Relaxed structures from a DFT study of one Kr atom in amorphous SiOCN with 11% H (modelled as Si40O40N18C10H14)

They can include metastable forms, forms that only their symmetry keeps from distorting, and reference structures, such as a clean host or a free molecule. Many lattices were held, and may come from another functional. Learned potentials proposed many of the starting structures, and made any amorphous part.

A cell of the film with one added Kr (10 C, 14 H, 1 Kr, 18 N, 40 O and 40 Si atoms), relaxed in r2SCAN+rVV10:
123
Lattice="11.8071 -0.0246 -0.1788 -0.0242 11.4162 0.0065 -0.1796 0.0069 11.4107" pbc="T T T"
O 10.567 7.391 -0.113
O 5.889 7.733 -0.066
Si 10.032 10.144 -0.109
C 0.727 0.815 0.048
Si 5.195 6.223 -0.037
C 2.251 3.499 0.065
Si 7.682 4.762 0.314
Si 8.999 7.57 0.294
C 3.327 6.603 0.357
Si 10.76 3.936 0.463
H 3.844 10.618 0.545
N 1.541 9.376 0.643
C 4.284 9.628 0.639
O 4.013 1.301 0.771
N 6.093 5.101 1.041
Si 1.269 2.353 1.111
Si 2.961 8.445 1.131
C 9.151 4.315 1.336
Si 2.663 5.132 1.325
H 5.141 9.673 1.322
N 10.837 10.053 1.406
Si 0.682 10.694 1.369
O 11.739 3.095 1.509
H 9.008 3.39 1.911
N 9.175 7.734 1.982
H 9.229 5.135 2.054
H 0.356 5.515 2.227
Si 3.855 1.671 2.337
O 2.299 2.23 2.405
Si 5.4 4.259 2.413
O 3.867 4.785 2.395
Si 10.469 8.767 2.491
O 5.136 2.634 2.562
C 1.37 5.583 2.608
H 8.343 7.866 2.553
O 2.732 8.125 2.707
O 1.258 11.118 2.84
O 0.057 8.017 2.881
Si 1.45 7.303 3.291
O 3.788 0.452 3.398
H 1.468 4.822 3.392
H 8.303 1.658 3.679
N 6.402 4.437 3.764
H 9.245 3.119 3.933
O 9.901 9.273 3.93
H 6.74 5.377 3.967
Si 2.328 0.068 4.077
Kr 10.453 5.6 4.13
C 8.572 2.415 4.434
H 1.655 2.328 4.575
O 10.37 0.268 4.909
O 1.563 7.559 4.903
O 2.533 10.094 4.903
Si 7.045 3.353 4.96
C 1.669 1.42 5.194
Si 10.428 10.095 5.206
H 0.611 1.169 5.329
Si 1.586 9.015 5.638
Si 9.543 1.461 5.681
O 5.992 2.321 5.668
O 0.111 9.657 5.721
H 8.862 7.56 5.79
O 7.504 4.409 6.072
H 0.682 6.372 6.234
N 8.081 7.08 6.229
O 9.466 9.744 6.462
O 10.671 2.258 6.56
O 8.486 0.717 6.676
O 9.893 4.957 6.793
Si 8.37 5.487 6.848
Si 2.311 1.955 6.877
N 6.798 9.77 6.937
O 3.87 1.577 7.013
N 0.706 5.683 6.976
O 2.353 3.58 7.062
O 5.565 7.352 7.129
O 2.062 8.708 7.128
Si 5.421 1.975 7.151
Si 7.023 8.063 7.17
Si 8.301 10.615 7.203
O 3.534 5.922 7.258
Si 2.18 5.098 7.594
Si 11.185 5.158 7.729
O 4.04 10.307 7.753
O 6.047 0.661 7.868
Si 11.498 2.142 7.963
Si 5.619 10.523 8.04
N 1.201 1.333 8.102
O 5.775 3.226 8.116
Si 4.567 6.715 8.251
O 7.89 5.37 8.379
Si 2.856 9.363 8.365
N -0.031 3.754 8.762
O 10.652 6.262 8.819
N 7.547 7.926 8.823
O 8.466 10.512 8.815
O 10.651 1.171 8.953
N 2.087 5.321 9.32
C 3.675 8.012 9.289
N 1.749 10.23 9.393
Si 7.261 6.391 9.466
Si 1.617 0.522 9.627
Si 5.808 3.919 9.571
C 5.476 5.736 9.578
Si 7.602 9.408 9.669
N 5.941 9.936 9.65
O 3.066 1.239 9.833
Si 0.996 4.271 10.145
Si 2.426 6.846 10.082
N 0.87 7.593 10.118
O 11.037 9.808 10.187
Si 11.301 6.585 10.269
Si 0.76 9.258 10.447
O 4.709 3.163 10.479
O 7.185 3.747 10.474
Si 4.853 8.914 10.533
Si 10.625 1.263 10.574
O 10.155 2.784 10.828
Si 3.452 2.333 10.96
N 7.976 6.276 11.016
O 9.457 0.288 11.11
N 8.46 9.165 11.114
N -0.186 5.09 11.181

A cell of the film with one added Kr (10 C, 14 H, 1 Kr, 18 N, 40 O and 40 Si atoms), relaxed in r2SCAN+rVV10:
123
Lattice="11.2097 -0.1051 0.1623 -0.1026 11.5566 -0.0833 0.1609 -0.0828 11.475" pbc="T T T"
Si 4.416 4.352 0.149
H 6.246 1.808 0.173
Si 5.14 7.061 0.18
C 6.139 0.727 0.361
O 10.263 9.051 0.448
Si 0.53 9.827 0.439
O 11.196 1.152 0.503
Si 3.44 9.266 0.483
Si 8.216 7.202 0.598
N 1.826 8.711 0.611
C 6.682 6.16 0.736
Si 7.91 0.322 0.943
Si 4.331 0.573 0.953
H 0.295 3.718 1.035
O 4.483 8.192 1.128
O 8.796 1.671 1.305
O 3.818 10.619 1.321
H 1.662 8.131 1.436
Si 10.384 1.674 1.78
N 0.027 3.242 1.893
N 4.838 4.246 1.892
O 0.499 10.41 1.989
O 8.852 7.192 2.058
O 4.056 1.69 2.167
O 7.773 10.927 2.191
Si 6.141 5.347 2.287
N 7.613 4.633 2.84
Si 4.484 3.017 3.101
Si 8.744 5.942 3.076
N 10.479 0.729 3.198
O 10.155 5.238 3.179
O 5.786 6.47 3.447
Si 11.176 4.033 3.474
Si 10.868 10.697 3.478
O 6.869 8.904 3.564
Si 7.896 10.158 3.609
O 5.939 2.784 3.835
O 8.393 2.067 3.941
O 1.14 5.056 3.936
H 0.751 7.941 3.868
N 9.54 9.616 3.871
Si 7.437 3.373 4.002
Si 6.674 7.504 4.365
Si 9.852 1.625 4.49
H 2.369 2.997 4.533
O 10.752 2.969 4.636
C 8.419 6.861 4.58
C 3.406 3.303 4.734
O 0.554 10.918 4.727
C 0.268 7.711 4.829
Si 9.673 8.216 4.933
Kr 4.032 10.867 4.863
O 7.423 11.035 4.921
H 3.815 2.448 5.304
Si 0.596 5.919 5.264
N 7.878 4.052 5.505
H 0.765 8.363 5.564
O 5.876 7.809 5.739
Si 8.695 5.551 5.785
N 9.792 0.629 5.875
O 4.1 5.977 6.013
Si 3.178 4.634 6.181
N 10.357 5.251 6.19
Si 8.2 0.198 6.304
O 1.735 5.433 6.316
Si 11.285 -0.108 6.377
O 9.165 8.661 6.433
O 7.396 1.58 6.646
O 0.823 1.293 6.833
Si 4.841 7.186 6.817
Si 7.766 3.142 6.952
O 7.937 6.124 7.067
O 0.048 10.435 7.318
O 8.246 10.812 7.532
O 3.331 3.85 7.643
O 4.116 8.437 7.558
H 3.246 11.329 7.592
Si 10.5 4.484 7.724
H 1.579 7.643 7.815
Si 8.62 9.245 7.838
N 9.189 3.386 7.907
N 6.56 3.88 7.933
O 0.556 3.652 7.971
O 5.503 6.359 8.024
Si 6.882 5.557 8.136
Si 0.61 2.054 8.274
O 7.18 8.725 8.441
N 3.149 10.872 8.491
C 1.636 8.315 8.678
Si 0.289 9.568 8.738
O 10.553 5.715 8.818
Si 3.272 9.188 8.755
O 4.766 2.113 9.004
Si 3.313 2.914 9.009
N 2.067 1.718 9.073
C 9.796 8.7 9.195
Si 6.158 2.883 9.269
O 7.508 1.931 9.434
N 10.416 1.539 9.457
Si 9.016 2.615 9.468
C 7.751 6.184 9.575
Si 9.54 6.728 9.569
H 1.492 7.695 9.576
Si 2.489 0.216 9.843
Si 7.034 7.86 9.802
O 5.509 7.713 10.232
C 0.764 10.757 10.209
O 3.721 9.382 10.343
N 6.001 3.901 10.645
Si 10.677 0.339 10.695
H 6.262 0.212 10.82
C 3.095 3.602 10.759
N 8.81 3.778 10.76
H 2.398 4.451 10.766
Si 9.261 9.425 10.85
Si 7.418 4.88 10.868
H 9.662 4.258 11.048
O 3.441 0.662 11.139
N 9.053 11.121 11.067
H 2.598 2.765 11.25
O 9.686 6.513 11.211
N 7.858 8.529 11.226
O 4.183 5.847 11.455

A cell of the film with one added Kr (10 C, 14 H, 1 Kr, 18 N, 40 O and 40 Si atoms), relaxed in r2SCAN+rVV10:
123
Lattice="11.2097 -0.1051 0.1623 -0.1026 11.5566 -0.0833 0.1609 -0.0828 11.475" pbc="T T T"
Si 4.439 4.327 0.138
H 6.309 1.836 0.177
Si 5.154 7.04 0.178
C 6.171 0.756 0.346
O 10.311 9.024 0.432
Si 0.552 9.862 0.445
O 11.2 1.128 0.529
Si 3.518 9.298 0.479
Si 8.227 7.181 0.613
C 6.694 6.143 0.743
N 1.898 8.836 0.683
Kr 0.948 6.007 0.764
Si 7.918 0.305 0.947
Si 4.376 0.586 0.941
H 0.353 3.628 1.11
O 4.503 8.169 1.126
O 8.802 1.651 1.319
O 3.964 10.62 1.323
H 1.774 8.413 1.604
Si 10.381 1.632 1.812
N 4.837 4.234 1.887
N 0.039 3.174 1.961
O 0.469 10.409 2.004
O 8.912 7.124 2.054
O 4.066 1.685 2.158
O 7.76 10.911 2.196
Si 6.137 5.333 2.288
N 7.598 4.61 2.844
Si 4.487 3.007 3.098
Si 8.739 5.901 3.095
N 10.448 0.69 3.227
O 10.105 5.137 3.295
O 5.777 6.453 3.447
Si 11.18 3.969 3.535
Si 10.849 10.67 3.502
O 6.861 8.882 3.558
Si 7.88 10.142 3.615
O 5.937 2.766 3.839
H 0.729 7.901 3.85
N 9.522 9.591 3.88
O 8.399 2.058 3.958
Si 7.434 3.357 4.011
O 1.138 5.021 3.962
Si 6.666 7.487 4.365
Si 9.845 1.592 4.522
H 2.37 2.973 4.525
C 8.406 6.843 4.583
O 10.777 2.908 4.706
C 3.405 3.283 4.727
O 0.549 10.886 4.742
C 0.259 7.687 4.822
Si 9.661 8.192 4.937
O 7.403 11.015 4.93
H 3.82 2.429 5.297
Si 0.595 5.901 5.277
N 7.879 4.036 5.513
H 0.765 8.351 5.54
O 5.871 7.795 5.74
Si 8.695 5.535 5.791
N 9.781 0.587 5.896
O 4.105 5.953 6.002
Si 3.18 4.613 6.175
N 10.358 5.24 6.204
Si 8.185 0.171 6.316
O 1.741 5.422 6.328
Si 11.28 -0.137 6.391
O 9.167 8.643 6.441
O 7.397 1.563 6.652
O 0.817 1.268 6.84
Si 4.838 7.162 6.814
Si 7.775 3.125 6.958
O 7.933 6.113 7.069
O 0.056 10.406 7.329
O 4.105 8.412 7.55
O 8.229 10.789 7.546
O 3.348 3.818 7.63
H 3.227 11.3 7.581
Si 10.509 4.467 7.731
Si 8.621 9.226 7.845
N 9.2 3.367 7.91
N 6.571 3.864 7.938
H 1.579 7.598 7.875
O 0.568 3.635 7.973
O 5.495 6.337 8.024
Si 6.879 5.543 8.138
Si 0.623 2.038 8.277
O 7.185 8.703 8.452
N 3.153 10.848 8.484
C 1.644 8.295 8.717
O 10.563 5.697 8.828
Si 3.283 9.167 8.758
Si 0.294 9.55 8.752
O 4.8 2.074 8.985
Si 3.348 2.876 8.99
N 2.089 1.695 9.061
C 9.8 8.682 9.198
Si 6.181 2.859 9.269
O 7.532 1.911 9.433
N 10.435 1.53 9.471
Si 9.035 2.602 9.474
C 7.752 6.165 9.573
Si 9.538 6.711 9.56
H 1.499 7.699 9.632
Si 2.502 0.198 9.84
Si 7.05 7.844 9.815
O 5.524 7.699 10.235
C 0.773 10.756 10.208
O 3.759 9.374 10.335
N 6.028 3.875 10.648
Si 10.688 0.33 10.706
C 3.142 3.56 10.73
H 2.451 4.405 10.699
H 6.295 0.253 10.801
N 8.831 3.762 10.767
Si 7.439 4.863 10.871
Si 9.283 9.402 10.86
O 3.453 0.627 11.143
H 9.687 4.232 11.064
N 9.072 11.098 11.082
H 2.624 2.74 11.229
O 9.67 6.499 11.196
N 7.875 8.514 11.246
O 4.21 5.821 11.427

A cell of the film with one added Kr (10 C, 14 H, 1 Kr, 18 N, 40 O and 40 Si atoms), relaxed in r2SCAN+rVV10:
123
Lattice="11.2097 -0.1051 0.1623 -0.1026 11.5566 -0.0833 0.1609 -0.0828 11.475" pbc="T T T"
Si 4.4 4.387 0.122
H 6.232 1.85 0.158
Si 5.122 7.096 0.154
C 6.127 0.767 0.337
O 10.245 9.089 0.423
Si 0.514 9.864 0.414
O 11.186 1.187 0.478
Si 3.423 9.301 0.454
Si 8.196 7.241 0.571
N 1.809 8.748 0.586
C 6.664 6.196 0.709
Si 7.898 0.361 0.92
Si 4.319 0.608 0.925
H 0.304 3.745 1.007
O 4.465 8.227 1.101
O 8.788 1.709 1.28
O 3.804 10.654 1.291
H 1.647 8.167 1.41
Si 10.376 1.712 1.754
N 0.024 3.278 1.866
N 4.823 4.281 1.865
O 8.826 7.236 2.033
O 0.482 10.447 1.964
O 4.042 1.724 2.14
O 7.759 10.966 2.168
Si 6.126 5.383 2.261
N 7.599 4.67 2.814
Si 8.73 5.981 3.047
Si 4.468 3.053 3.075
O 10.145 5.282 3.128
N 10.466 0.769 3.173
Si 11.161 4.077 3.441
O 5.773 6.506 3.42
O 6.855 8.94 3.541
Si 10.853 10.736 3.454
Si 7.881 10.195 3.585
O 5.921 2.825 3.811
N 9.525 9.654 3.847
O 8.371 2.1 3.914
O 1.121 5.101 3.91
H 0.771 8.014 3.885
Si 7.422 3.41 3.976
Si 6.662 7.539 4.34
Si 9.834 1.666 4.462
H 2.346 3.042 4.495
O 10.726 3.016 4.602
C 8.409 6.897 4.554
C 3.385 3.336 4.703
O 0.537 10.956 4.703
C 0.259 7.756 4.823
Kr 3.956 10.858 4.808
Si 9.661 8.254 4.909
O 7.404 11.071 4.898
Si 0.583 5.959 5.241
H 3.785 2.475 5.271
N 7.866 4.087 5.479
H 0.73 8.392 5.588
O 5.864 7.841 5.714
N 9.775 0.67 5.847
Si 8.682 5.588 5.76
O 4.087 6.009 5.983
Si 3.164 4.666 6.153
N 10.344 5.29 6.166
Si 8.184 0.236 6.278
O 1.722 5.467 6.29
Si 11.268 -0.067 6.351
O 9.147 8.699 6.408
O 7.379 1.617 6.62
O 0.804 1.335 6.806
Si 4.826 7.218 6.789
Si 7.752 3.179 6.926
O 7.921 6.161 7.041
O 0.029 10.477 7.294
O 4.097 8.468 7.529
O 8.231 10.851 7.507
O 3.316 3.883 7.615
H 3.226 11.365 7.563
Si 10.486 4.523 7.7
H 1.559 7.678 7.788
Si 8.602 9.283 7.812
N 9.175 3.423 7.881
N 6.546 3.917 7.907
O 0.542 3.692 7.951
O 5.486 6.393 7.998
Si 6.867 5.594 8.11
Si 0.595 2.093 8.249
O 7.162 8.763 8.415
N 3.134 10.907 8.462
C 1.617 8.351 8.65
Si 3.255 9.223 8.725
Si 0.271 9.607 8.712
O 10.537 5.755 8.794
N 2.053 1.753 9.046
O 4.752 2.148 8.977
Si 3.299 2.949 8.981
Si 6.144 2.919 9.242
C 9.778 8.738 9.17
N 10.402 1.578 9.434
O 7.494 1.968 9.408
Si 9.001 2.653 9.444
C 7.734 6.223 9.548
Si 9.523 6.767 9.545
H 1.473 7.733 9.549
Si 2.476 0.251 9.816
Si 7.016 7.898 9.775
O 5.491 7.747 10.205
C 0.749 10.794 10.183
O 3.702 9.416 10.314
N 5.984 3.938 10.617
Si 10.663 0.377 10.67
C 3.08 3.637 10.731
N 8.793 3.816 10.735
H 2.383 4.485 10.737
H 6.254 0.261 10.793
Si 7.402 4.918 10.841
Si 9.244 9.463 10.824
H 9.646 4.293 11.029
N 9.039 11.159 11.043
O 3.429 0.699 11.11
H 2.583 2.799 11.221
O 9.668 6.553 11.187
N 7.839 8.568 11.199
O 4.165 5.882 11.428

A cell of the film with one added Kr (10 C, 14 H, 1 Kr, 18 N, 40 O and 40 Si atoms), relaxed in r2SCAN+rVV10:
123
Lattice="11.5978 0.2171 0.1081 0.2184 11.4868 0.0479 0.108 0.0469 11.7764" pbc="T T T"
O 9.182 3.071 0.135
Si 4.695 10.042 0.149
Si 2.886 4.267 0.181
N 6.403 10.641 0.163
Si 7.193 6.727 0.252
O 1.507 5.123 0.392
Si 4.387 6.971 0.365
O 4.777 1.912 0.685
N 8.309 5.538 0.783
O 11.506 2.358 0.933
Si 6.087 2.782 1.072
O 5.848 6.914 1.167
O 3.052 7.168 1.21
O 7.148 1.565 1.379
Si 0.531 5.578 1.629
O 4.051 9.763 1.622
Si 7.11 11.441 1.592
O 3.208 3.739 1.684
O 11.712 7.376 1.781
N 10.84 4.684 2.017
O 8.609 10.89 2.06
Si 9.169 5.112 2.193
O 5.798 3.83 2.306
Si 11.367 3.074 2.432
O 8.386 3.804 2.793
Si 2.78 6.88 2.771
O 10.83 9.462 2.871
O 6.124 11.249 2.881
Si 0.365 8.099 3.019
O 1.233 2.796 3.052
Si 2.422 3.925 3.085
C 1.605 5.519 3.101
O 8.163 8.599 3.051
Si 9.244 9.835 3.119
N 2.101 8.436 3.227
Si 3.517 9.523 3.168
O 4.613 1.954 3.341
O 9.246 6.319 3.267
O 4.247 6.432 3.286
H 2.472 0.386 3.447
H 5.864 9.207 3.52
O 10.357 2.448 3.554
Si 5.073 3.454 3.726
Si 4.843 0.466 3.873
Si 8.226 7.293 4.04
C 3.379 11.164 3.971
Si 8.89 2.984 4.115
C 5.026 8.847 4.125
N 3.583 4.067 4.34
N 6.838 6.361 4.443
Si 5.238 7.064 4.411
H 8 0.662 4.484
O 11.639 7.431 4.517
Si 0.777 5.757 4.697
O 9.345 10.345 4.681
C 8.131 1.582 5.049
H 3.071 11.035 5.015
N 6.145 3.588 5.053
H 5.097 9.378 5.085
O 5.526 0.74 5.337
N 8.75 4.265 5.315
O 11.401 4.759 5.307
O 8.822 7.933 5.396
Si 7.168 4.952 5.522
H 8.926 1.353 5.777
Si 6.483 2.005 5.803
Si 3.494 5.097 5.75
O 1.964 5.697 5.845
N 4.525 6.487 5.867
Si 9.373 9.352 5.979
Si 10.085 4.632 6.269
H 11.788 8.741 6.399
O 9.865 6.107 6.826
O 6.492 8.124 6.926
O 3.988 4.196 7.018
C 10.871 8.877 6.974
O 8.309 9.936 7.09
Si 5.532 6.827 7.206
N 6.09 2.341 7.445
C 6.706 5.366 7.36
O 10.172 3.499 7.465
Kr 2.35 1.258 7.563
Si 5.473 3.965 7.705
Si 10.332 7.293 7.843
H 11.059 9.62 7.762
Si 7.539 8.812 7.99
H 0.641 5.766 8.276
O 4.731 7.308 8.558
C 8.756 7.63 8.775
Si 6.64 1.654 8.94
Si 9.492 3.218 8.949
Si 7.813 5.97 8.922
N 11.469 6.451 8.859
O 8.066 2.453 9.058
H 11.536 2.109 9.331
O 5.117 4.147 9.265
O 7.355 11.642 9.263
N 6.593 9.253 9.374
C 9.034 4.832 9.748
Si 5.59 7.928 9.832
H 9.76 10.618 9.759
O 5.342 1.714 9.915
N 10.688 2.3 9.86
H 2.73 3.104 9.964
Si 10.623 5.76 10.182
C 6.595 6.378 10.323
Si 7.369 10.454 10.391
Si 9.199 8.245 10.543
Si 5.599 4.868 10.619
C 9.233 10.093 10.559
N 3.002 2.89 10.925
O 11.36 4.566 11.007
O 10.33 7.148 11.024
H 2.928 11.213 11.043
Si 4.189 1.589 11.056
N 4.67 8.473 11.163
N 3.92 11.402 11.172
Si 10.841 3.044 11.408
Si 8.299 4.298 11.394
N 6.661 3.778 11.482
N 4.221 5.43 11.455
H 9.608 10.452 11.525
O 8.088 8.161 11.773

A cell of the film with one added Kr (10 C, 14 H, 1 Kr, 18 N, 40 O and 40 Si atoms), relaxed in r2SCAN+rVV10:
123
Lattice="11.5978 0.2171 0.1081 0.2184 11.4868 0.0479 0.108 0.0469 11.7764" pbc="T T T"
O 9.172 3.053 0.122
Si 2.882 4.259 0.175
Si 7.194 6.715 0.244
Si 4.7 10.032 0.153
N 6.406 10.633 0.162
O 1.504 5.122 0.382
Si 4.388 6.961 0.365
O 4.777 1.913 0.682
N 8.314 5.526 0.767
O 11.501 2.354 0.934
Si 6.088 2.782 1.069
O 5.851 6.904 1.162
O 3.048 7.157 1.205
O 7.146 1.562 1.376
Si 0.528 5.573 1.624
O 4.065 9.736 1.625
Si 7.11 11.438 1.591
O 3.196 3.73 1.679
O 11.712 7.373 1.772
N 10.837 4.679 2.02
O 8.608 10.89 2.066
Si 9.166 5.105 2.185
O 5.796 3.838 2.296
Si 11.363 3.069 2.434
O 8.383 3.795 2.781
Si 2.775 6.877 2.768
O 10.826 9.459 2.858
O 6.12 11.244 2.875
Si 0.361 8.097 3.01
O 1.227 2.794 3.057
Si 2.417 3.923 3.083
C 1.598 5.517 3.097
O 8.154 8.603 3.059
Si 9.243 9.833 3.122
N 2.096 8.435 3.219
Si 3.512 9.521 3.169
H 2.49 0.393 3.332
O 4.623 1.957 3.326
O 9.234 6.318 3.251
O 4.245 6.442 3.284
O 10.352 2.441 3.552
H 5.854 9.238 3.574
Si 5.073 3.457 3.717
Si 4.834 0.468 3.859
C 3.363 11.184 3.92
Si 8.22 7.289 4.036
Si 8.881 2.975 4.106
C 5.008 8.855 4.152
N 3.583 4.067 4.33
N 6.831 6.361 4.443
Si 5.231 7.068 4.417
H 7.98 0.653 4.464
O 11.634 7.436 4.509
Si 0.774 5.763 4.698
O 9.361 10.333 4.687
C 8.118 1.57 5.033
N 6.141 3.584 5.047
H 3.003 11.111 4.952
H 5.045 9.37 5.122
O 5.511 0.737 5.326
N 8.743 4.254 5.303
O 11.382 4.788 5.326
O 8.833 7.916 5.392
Si 7.164 4.946 5.518
Si 3.49 5.09 5.746
H 8.914 1.334 5.758
Si 6.474 1.998 5.794
O 1.972 5.707 5.825
N 4.522 6.48 5.868
Si 9.378 9.334 5.98
Si 10.068 4.613 6.277
H 11.793 8.712 6.406
O 9.76 6.058 6.875
O 6.483 8.118 6.926
O 3.981 4.179 7.008
C 10.874 8.841 6.98
O 8.313 9.921 7.088
Si 5.527 6.817 7.205
N 6.089 2.332 7.44
O 10.151 3.454 7.447
C 6.697 5.356 7.357
Si 5.464 3.954 7.698
Kr 3.482 10.479 7.713
Si 10.31 7.255 7.832
H 11.058 9.578 7.774
Si 7.533 8.803 7.989
O 4.725 7.294 8.561
N 11.449 6.359 8.793
C 8.743 7.623 8.775
Si 6.635 1.643 8.935
Si 9.49 3.201 8.94
Si 7.804 5.963 8.907
H 0.775 6.53 8.863
O 8.064 2.437 9.071
H 11.551 2.144 9.327
O 5.109 4.138 9.259
O 7.345 11.628 9.254
N 6.588 9.245 9.374
C 9.032 4.825 9.727
Si 5.589 7.917 9.831
H 9.759 10.612 9.756
O 5.336 1.702 9.91
N 10.696 2.302 9.857
H 2.747 3.104 9.953
Si 10.606 5.747 10.174
C 6.592 6.368 10.318
Si 7.368 10.446 10.388
Si 9.203 8.236 10.538
Si 5.595 4.86 10.612
C 9.232 10.084 10.556
N 3 2.883 10.918
O 11.334 4.572 11.031
O 10.352 7.148 11.023
Si 4.188 1.583 11.058
H 2.925 11.208 11.071
N 4.668 8.463 11.161
N 3.919 11.397 11.192
Si 10.836 3.04 11.409
Si 8.298 4.287 11.381
N 6.66 3.771 11.472
N 4.219 5.421 11.453
H 9.606 10.445 11.522
O 8.095 8.147 11.77

A cell of the film with one added Kr (10 C, 14 H, 1 Kr, 18 N, 40 O and 40 Si atoms), relaxed in r2SCAN+rVV10:
123
Lattice="11.5978 0.2171 0.1081 0.2184 11.4868 0.0479 0.108 0.0469 11.7764" pbc="T T T"
O 9.168 3.071 0.155
Si 2.879 4.283 0.207
Si 4.697 10.06 0.182
N 6.404 10.657 0.197
Si 7.191 6.734 0.279
O 1.502 5.147 0.412
Si 4.39 6.983 0.4
O 4.774 1.933 0.716
N 8.311 5.544 0.802
O 11.497 2.371 0.968
Si 6.084 2.802 1.103
O 5.85 6.92 1.201
O 3.05 7.183 1.239
O 7.143 1.583 1.412
Si 7.108 11.459 1.626
O 3.194 3.753 1.71
Si 0.525 5.592 1.656
O 4.046 9.781 1.652
O 11.709 7.392 1.803
N 10.835 4.697 2.053
O 8.606 10.911 2.1
Si 9.164 5.122 2.218
O 5.791 3.853 2.333
Si 11.362 3.088 2.468
O 8.382 3.813 2.817
Si 2.773 6.897 2.8
O 10.827 9.481 2.886
O 6.119 11.264 2.912
Si 0.36 8.119 3.04
O 1.226 2.813 3.089
Si 2.415 3.943 3.115
C 1.595 5.537 3.128
O 8.157 8.62 3.09
N 2.095 8.456 3.249
Si 3.511 9.542 3.198
Si 9.243 9.852 3.153
O 9.234 6.335 3.285
O 4.24 6.453 3.316
O 4.613 1.971 3.365
H 2.47 0.405 3.462
O 10.352 2.461 3.588
H 5.857 9.224 3.551
Si 5.068 3.471 3.753
Si 4.837 0.484 3.902
C 3.372 11.186 3.997
Si 8.882 2.995 4.142
Si 8.22 7.306 4.068
C 5.019 8.865 4.156
N 3.579 4.085 4.364
Si 5.231 7.082 4.444
H 7.987 0.671 4.508
N 6.831 6.378 4.474
O 11.632 7.458 4.54
Si 0.771 5.785 4.73
O 9.363 10.349 4.719
H 3.058 11.069 5.041
C 8.123 1.59 5.073
N 6.14 3.603 5.081
H 5.09 9.397 5.116
N 8.742 4.274 5.339
O 5.518 0.757 5.367
O 11.38 4.811 5.358
O 8.83 7.934 5.425
Si 7.162 4.966 5.552
H 8.918 1.361 5.799
Si 6.478 2.02 5.831
Si 3.488 5.111 5.778
O 1.97 5.729 5.856
N 4.52 6.503 5.898
Si 9.377 9.351 6.013
Si 10.068 4.636 6.312
H 11.791 8.73 6.443
O 9.76 6.08 6.911
O 3.979 4.202 7.041
O 6.483 8.141 6.957
C 10.872 8.86 7.016
O 8.313 9.942 7.12
Si 5.524 6.842 7.237
C 6.693 5.38 7.39
N 6.094 2.358 7.475
O 10.153 3.476 7.481
Si 5.462 3.977 7.732
H 11.052 9.599 7.809
Si 10.309 7.276 7.87
Si 7.531 8.826 8.023
O 4.721 7.327 8.591
N 11.445 6.376 8.832
C 8.739 7.645 8.809
Si 7.802 5.984 8.941
H 0.776 6.537 8.899
Si 6.64 1.667 8.969
Si 9.493 3.222 8.974
O 8.068 2.459 9.104
O 5.105 4.163 9.292
O 7.35 11.653 9.29
H 11.551 2.16 9.364
N 6.585 9.27 9.405
C 9.028 4.845 9.76
H 9.759 10.628 9.794
O 5.344 1.733 9.946
N 10.695 2.321 9.891
Si 5.588 7.942 9.865
H 2.746 3.128 9.984
Si 10.599 5.764 10.21
C 6.59 6.39 10.351
Si 7.366 10.469 10.422
Si 5.591 4.883 10.645
Si 9.195 8.255 10.574
Kr 1.237 9.144 10.638
C 9.227 10.103 10.593
N 3.001 2.907 10.948
Si 4.191 1.608 11.086
O 11.329 4.59 11.067
O 10.336 7.16 11.062
H 2.932 11.239 11.083
N 4.675 8.486 11.2
N 3.926 11.422 11.204
Si 10.832 3.057 11.444
Si 8.295 4.306 11.415
N 6.655 3.794 11.507
N 4.215 5.446 11.484
H 9.602 10.462 11.559
O 8.088 8.169 11.806
